Tetragonal CuAl3As2Te2 from first principles

CuAl3As2Te2 was built from CuAl3As2Se2 (P-4m2; itself a constructed crystal) by replacing Se by Te.

VASP relaxed the cell in r2SCAN, with PBE PAW potentials (Al, Cu, As, Te), a 500 eV cutoff, Gaussian smearing of 0.02 eV. A copy was also relaxed with the hybrid HSE06 (VASP), PBEsol (VASP) and the machine-learned potential PET-OMat-S.

Computing times, on virtual CPUs of a shared Intel Xeon server
Method | k-points | One run
r2SCAN (VASP) | 6×6×2 | not given
r2SCAN (GPAW) | 6×6×2 | 2 min on 2 CPUs
PBEsol (VASP) | 6×6×2 | not given
SCAN+rVV10 (VASP) | 6×6×2 | not given
mBJ (VASP) | 6×6×2 | not given
DD-RSH-CAM (VASP) | 4×4×1 | not given
HSE06 (VASP) | 5×5×2 | not given
PET-OMat-S | n/a | under 1 s on 1 CPU
One run is the wall time to compute the 8-atom cell from scratch, at fixed geometry with those k-points, plus any analysis of its bands, orbitals and charges, which differs between methods. One run of DD-RSH-CAM (VASP) leaves out the run for its permittivity. Semilocal runs correct the energies, forces and stresses of HSE06 (VASP) for a coarse k-mesh, and a single run's time leaves them out.

Spin-orbit coupling is left out of the properties listed below, though the crystal holds Te. The HSE06 k-mesh is coarse, which can put its gap about 0.05 eV off.

The crystal is tetragonal, P-4m2 (No. 115), with a = 4.120 Å, c = 11.795 Å. Its sites are Al 1d (0, 0, 1/2), 2f (1/2, 1/2, 0.2657); Cu 1a (0, 0, 0); As 2g (0, 1/2, 0.3826); Te 2g (1/2, 0, 0.1276). Cu has 4 Te at 2.55 Å.

Property | Method and value
Band gap (eV) | r2SCAN gives 1.07, HSE06 gives 1.62, PBEsol gives 0.75
Formation energy (eV/atom) | r2SCAN gives −0.514, HSE06 gives −0.560, PBEsol gives −0.350, PET-OMat-S gives −0.402
Volume per atom (Å³) | r2SCAN gives 25.03, HSE06 gives 25.13, PBEsol gives 24.86, PET-OMat-S gives 25.65
Bulk modulus (GPa) | r2SCAN gives 66, PBEsol gives 65, PET-OMat-S gives 58
Harmonic-mean electron mass (m_e) | r2SCAN gives 0.383, HSE06 gives 0.392, PBEsol gives 0.379
Harmonic-mean hole mass (m_e) | PBEsol gives 0.26
Shear modulus (GPa) | r2SCAN gives 34, PBEsol gives 31, PET-OMat-S gives 31
Debye temperature from elasticity (K) | r2SCAN gives 308, PBEsol gives 296, PET-OMat-S gives 296

In r2SCAN the gap is nearly direct; the valence edge is mainly Cu d and Te p.

At 0 K, PBEsol finds no imaginary vibration at the zone centre.